Relaxed structures from a DFT study of HNEt2 adsorbed on Si(100)-(2×1), with one H on each dimer atom

They can include metastable forms and reference structures, such as a clean host or a free molecule. Learned potentials proposed many of the starting structures, and made any amorphous part.

A slab (C4H35NSi56), relaxed in r2SCAN+rVV10 with the first 32 atoms held:
96
Lattice="10.8715 0 0 0 10.8715 0 0 0 31" pbc="T T F"
H 0.806 0.806 5.006
H 6.239 0.804 5
H 1.912 1.912 5.006
H 7.35 1.914 5
H 3.524 3.524 5.006
H 8.957 3.522 5
H 4.63 4.63 5.006
H 10.068 4.632 5
H 0.804 6.239 5
H 6.242 6.242 5.006
H 7.348 7.348 5.006
H 1.914 7.35 5
H 3.522 8.957 5
H 8.959 8.959 5.006
H 4.632 10.068 5
H 10.066 10.066 5.006
Si 0 0 5.928
Si 5.436 0 5.928
Si 2.718 2.718 5.928
Si 8.154 2.718 5.928
Si 0 5.436 5.928
Si 5.436 5.436 5.928
Si 2.718 8.154 5.928
Si 8.154 8.154 5.928
Si 4.077 1.359 7.287
Si 9.513 1.359 7.287
Si 1.359 4.077 7.287
Si 6.795 4.077 7.287
Si 4.077 6.795 7.287
Si 9.513 6.795 7.287
Si 1.359 9.513 7.287
Si 6.795 9.513 7.287
Si 8.132 0.023 8.644
Si 5.459 2.695 8.643
Si 10.849 2.742 8.643
Si 8.178 5.413 8.643
Si 2.693 5.461 8.644
Si 0.023 8.131 8.645
Si 5.413 8.177 8.643
Si 2.741 10.848 8.643
Si 1.359 1.358 9.917
Si 4.076 4.079 9.916
Si 6.796 6.796 9.917
Si 9.513 9.513 9.921
Si 6.795 1.359 10.082
Si 9.517 4.081 10.083
Si 1.358 6.796 10.087
Si 4.074 9.509 10.083
Si 0.002 0 11.236
Si 2.716 2.719 11.229
Si 5.435 5.438 11.23
Si 8.154 8.153 11.236
Si 8.158 2.721 11.478
Si 0.002 5.439 11.491
Si 2.716 8.153 11.492
Si 5.434 10.868 11.478
Si 9.59 1.289 12.723
Si 4.001 1.432 12.713
Si 1.439 4.001 12.728
Si 6.723 4.154 12.714
Si 4.153 6.716 12.729
Si 9.436 6.873 12.735
Si 6.866 9.436 12.723
Si 1.282 9.59 12.735
Si 2.213 0.514 13.941
Si 0.508 2.215 13.946
Si 4.943 3.211 13.928
Si 3.245 4.91 13.935
Si 7.642 5.941 13.942
Si 5.941 7.647 13.947
Si 10.351 8.676 13.947
Si 8.65 10.376 13.937
H 2.601 0.149 15.334
H 0.132 2.592 15.342
H 5.318 2.834 15.323
H 2.902 5.251 15.341
H 8.008 5.554 15.335
H 5.564 8.023 15.343
H 8.274 10.752 15.333
H 10.698 8.331 15.357
H 0.418 6.012 15.809
H 2.18 7.776 15.796
C 0.539 5.934 16.91
C 2.27 7.653 16.895
H 9.713 4.611 17.119
H 1.286 5.15 17.076
H 3.047 6.896 17.05
H 3.612 9.337 17.086
H 9.336 6.312 17.385
H 1.918 9.727 17.383
C 10.093 5.54 17.547
N 1.045 7.16 17.497
H 0.33 7.88 17.455
C 2.688 8.964 17.53
H 10.214 5.406 18.623
H 2.839 8.838 18.603

A slab (C4H35NSi56), relaxed in r2SCAN+rVV10 with the first 32 atoms held:
96
Lattice="10.8715 0 0 0 10.8715 0 0 0 31" pbc="T T F"
H 0.806 0.806 5.006
H 6.239 0.804 5
H 1.912 1.912 5.006
H 7.35 1.914 5
H 3.524 3.524 5.006
H 8.957 3.522 5
H 4.63 4.63 5.006
H 10.068 4.632 5
H 0.804 6.239 5
H 6.242 6.242 5.006
H 7.348 7.348 5.006
H 1.914 7.35 5
H 3.522 8.957 5
H 8.959 8.959 5.006
H 4.632 10.068 5
H 10.066 10.066 5.006
Si 0 0 5.928
Si 5.436 0 5.928
Si 2.718 2.718 5.928
Si 8.154 2.718 5.928
Si 0 5.436 5.928
Si 5.436 5.436 5.928
Si 2.718 8.154 5.928
Si 8.154 8.154 5.928
Si 4.077 1.359 7.287
Si 9.513 1.359 7.287
Si 1.359 4.077 7.287
Si 6.795 4.077 7.287
Si 4.077 6.795 7.287
Si 9.513 6.795 7.287
Si 1.359 9.513 7.287
Si 6.795 9.513 7.287
Si 8.13 0.024 8.643
Si 5.459 2.695 8.644
Si 10.849 2.741 8.643
Si 8.176 5.415 8.644
Si 2.695 5.46 8.643
Si 0.024 8.131 8.644
Si 5.412 8.178 8.644
Si 2.743 10.848 8.643
Si 1.361 1.359 9.915
Si 4.078 4.079 9.917
Si 6.794 6.797 9.919
Si 9.512 9.513 9.917
Si 6.794 1.358 10.084
Si 9.512 4.078 10.082
Si 1.361 6.796 10.084
Si 4.078 9.514 10.086
Si 0.002 0 11.229
Si 2.719 2.719 11.231
Si 5.434 5.439 11.235
Si 8.151 8.157 11.235
Si 5.437 0 11.489
Si 8.152 2.719 11.481
Si 0 5.438 11.481
Si 2.721 8.154 11.487
Si 9.59 1.285 12.716
Si 4.002 1.439 12.727
Si 1.435 4.003 12.72
Si 6.718 4.154 12.723
Si 4.155 6.722 12.732
Si 9.437 6.872 12.721
Si 6.871 9.437 12.735
Si 1.283 9.588 12.724
Si 2.204 0.515 13.933
Si 0.502 2.217 13.938
Si 4.925 3.233 13.942
Si 3.221 4.93 13.942
Si 7.652 5.939 13.941
Si 10.361 8.663 13.938
Si 8.668 10.37 13.939
Si 5.951 7.64 13.953
H 2.573 0.143 15.33
H 0.127 2.589 15.334
H 5.295 2.873 15.342
H 2.84 5.288 15.339
H 8.032 5.559 15.334
H 10.721 8.291 15.337
H 8.322 10.753 15.337
H 5.59 7.999 15.356
H 5.75 0.299 15.791
H 2.302 7.843 15.967
H 4.048 9.492 16.102
C 5.831 0.304 16.883
C 2.319 7.835 17.062
N 4.039 9.552 17.117
H 6.204 1.285 17.18
H 6.563 10.419 17.166
H 3.759 0.792 17.252
H 1.951 9.948 17.321
H 3.035 7.076 17.379
H 1.324 7.545 17.404
C 4.487 0.003 17.516
C 2.715 9.197 17.597
H 4.572 0.013 18.608
H 2.749 9.178 18.691

A slab (C4H35NSi56), relaxed in r2SCAN+rVV10 with the first 32 atoms held:
96
Lattice="10.8715 0 0 0 10.8715 0 0 0 31" pbc="T T F"
H 0.806 0.806 5.006
H 6.239 0.804 5
H 1.912 1.912 5.006
H 7.35 1.914 5
H 3.524 3.524 5.006
H 8.957 3.522 5
H 4.63 4.63 5.006
H 10.068 4.632 5
H 0.804 6.239 5
H 6.242 6.242 5.006
H 7.348 7.348 5.006
H 1.914 7.35 5
H 3.522 8.957 5
H 8.959 8.959 5.006
H 4.632 10.068 5
H 10.066 10.066 5.006
Si 0 0 5.928
Si 5.436 0 5.928
Si 2.718 2.718 5.928
Si 8.154 2.718 5.928
Si 0 5.436 5.928
Si 5.436 5.436 5.928
Si 2.718 8.154 5.928
Si 8.154 8.154 5.928
Si 4.077 1.359 7.287
Si 9.513 1.359 7.287
Si 1.359 4.077 7.287
Si 6.795 4.077 7.287
Si 4.077 6.795 7.287
Si 9.513 6.795 7.287
Si 1.359 9.513 7.287
Si 6.795 9.513 7.287
Si 8.131 0.025 8.643
Si 5.459 2.698 8.644
Si 10.847 2.741 8.643
Si 8.174 5.413 8.644
Si 2.697 5.46 8.645
Si 0.027 8.13 8.642
Si 5.412 8.175 8.645
Si 2.742 10.845 8.642
Si 1.358 1.354 9.912
Si 4.08 4.082 9.922
Si 6.79 6.791 9.922
Si 9.518 9.514 9.911
Si 6.795 1.362 10.084
Si 9.509 4.077 10.083
Si 1.363 6.796 10.086
Si 4.076 9.509 10.086
Si 0.001 -0.001 11.234
Si 2.718 2.712 11.22
Si 8.159 8.154 11.219
Si 5.431 5.441 11.253
Si 5.436 0 11.479
Si 8.15 2.721 11.49
Si 0.001 5.434 11.477
Si 2.721 8.151 11.496
Si 9.589 1.284 12.725
Si 3.999 1.435 12.716
Si 1.44 3.997 12.705
Si 6.716 4.154 12.743
Si 9.438 6.872 12.713
Si 6.877 9.434 12.706
Si 1.283 9.589 12.731
Si 4.15 6.721 12.759
Si 2.211 0.513 13.942
Si 0.51 2.217 13.935
Si 4.916 3.22 13.948
Si 7.655 5.952 13.945
Si 5.958 7.66 13.949
Si 10.359 8.659 13.939
Si 8.657 10.363 13.935
Si 3.21 4.919 13.954
H 2.592 0.148 15.339
H 0.137 2.603 15.33
H 5.277 2.808 15.337
H 2.761 5.244 15.332
H 8.065 5.591 15.335
H 5.638 8.104 15.332
H 10.722 8.274 15.336
H 8.272 10.735 15.33
H 2.92 7.952 15.627
H 6.337 4.468 16.725
C 2.91 8.167 16.698
H 1.952 8.625 16.947
H 3.693 8.902 16.898
N 4.415 6.289 17.188
H 2.351 6.169 17.267
H 5.158 6.959 17.367
C 3.132 6.901 17.502
H 3.981 4.302 17.576
C 6.103 4.618 17.779
C 4.667 5.074 17.947
H 6.798 5.363 18.175
H 6.281 3.681 18.308
H 3.034 7.117 18.581
H 4.44 5.204 19.02
